Relaxed structures: Fm-3m CaF2(111) on R-3m RbHoS2(0001)

2 cells of CaF2(111) on 2 of RbHoS2(0001), with [10-1] along [11-20]; the film is strained by +4.8% and +4.8% in the plane and −4.3% along its normal. The learned potential PET-MAD placed the film on the substrate, for up to three pairs of terminations. DFT then relaxed up to 6 Å on each side of the interface, with the rest of the substrate held and the rest of the film rigid, and the same atoms of each slab alone.

The interface (12 Ca, 24 F, 6 Ho, 6 Rb and 12 S atoms), relaxed in r2SCAN+rVV10:
60
Lattice="-2.0112 3.4836 0 -6.0337 -3.4836 0 0 0 53.76" pbc="T T F"
Rb -4.047 -0.014 6.504
S -6.033 -1.158 8.583
S -2.02 -1.164 8.56
Ho -2.001 1.166 10.029
Ho -4.045 -2.333 10.067
S -4.012 0.009 11.543
S -0.016 -0.006 11.542
Rb -6.034 -1.161 13.856
Rb -2.011 -1.161 13.856
S -4.022 -2.322 16.194
S -2.011 1.161 16.194
Ho -4.022 0 17.658
Ho 0 0 17.658
S -6.034 -1.161 19.123
S -2.011 -1.161 19.123
Rb -4.022 -2.322 21.461
Rb -2.011 1.161 21.461
S -4.033 -0.003 23.812
S -0.003 0.002 23.801
Ho -6.063 -1.174 25.276
Ho -1.998 -1.15 25.265
S -4.043 -2.33 26.73
S -2.008 1.167 26.748
Rb -4.037 -0.002 28.708
F -2.045 -1.168 30.732
F -5.947 -1.097 30.88
Ca -1.94 1.217 31.42
Ca -4.012 -2.303 31.52
F -6.032 -3.468 32.164
F -3.954 0.053 32.191
F -1.962 1.204 33.724
F -3.999 -2.294 33.762
Ca -6.008 -3.454 34.449
Ca -3.977 0.041 34.451
F -5.999 -1.126 35.159
F -1.975 -1.125 35.154
F -5.999 -3.449 36.744
F -3.988 0.035 36.744
Ca -5.998 -1.126 37.447
Ca -1.975 -1.126 37.447
F -3.986 -2.288 38.149
F -1.975 1.196 38.149
F -5.999 -1.126 39.741
F -1.976 -1.126 39.741
Ca -3.986 -2.287 40.444
Ca -1.975 1.196 40.444
F -5.997 -3.449 41.147
F -3.986 0.034 41.147
F -3.987 -2.29 42.74
F -1.976 1.194 42.74
Ca -5.995 -3.445 43.446
Ca -3.983 0.038 43.446
F -5.998 -1.129 44.158
F -1.975 -1.129 44.158
F -6.001 -3.455 45.717
F -3.99 0.029 45.717
Ca -5.996 -1.131 46.437
Ca -1.974 -1.131 46.437
F -3.99 -2.295 47.158
F -1.978 1.189 47.158

The strained slab of Fm-3m CaF2(111) alone (12 Ca and 24 F atoms), relaxed in r2SCAN+rVV10:
36
Lattice="-2.0112 3.4836 0 -6.0337 -3.4836 0 0 0 30.24" pbc="T T F"
F -6.002 -1.124 6.907
F -1.98 -1.124 6.907
Ca -3.993 -2.285 7.628
Ca -1.982 1.198 7.628
F -6.003 -3.446 8.348
F -3.992 0.037 8.348
F -3.994 -2.286 9.907
F -1.983 1.198 9.907
Ca -6.007 -3.447 10.619
Ca -3.996 0.037 10.619
F -6.006 -1.124 11.325
F -1.983 -1.124 11.325
F -6.008 -3.446 12.918
F -3.997 0.037 12.918
Ca -6.007 -1.123 13.621
Ca -1.984 -1.123 13.621
F -3.995 -2.286 14.324
F -1.984 1.198 14.324
F -6.008 -1.124 15.916
F -1.985 -1.124 15.916
Ca -3.995 -2.285 16.619
Ca -1.984 1.199 16.619
F -6.006 -3.447 17.321
F -3.995 0.037 17.321
F -3.996 -2.287 18.915
F -1.985 1.196 18.915
Ca -6.004 -3.443 19.621
Ca -3.992 0.041 19.621
F -6.007 -1.127 20.333
F -1.984 -1.127 20.333
F -6.01 -3.452 21.892
F -3.999 0.031 21.892
Ca -6.005 -1.129 22.612
Ca -1.982 -1.129 22.612
F -3.999 -2.292 23.333
F -1.987 1.191 23.333
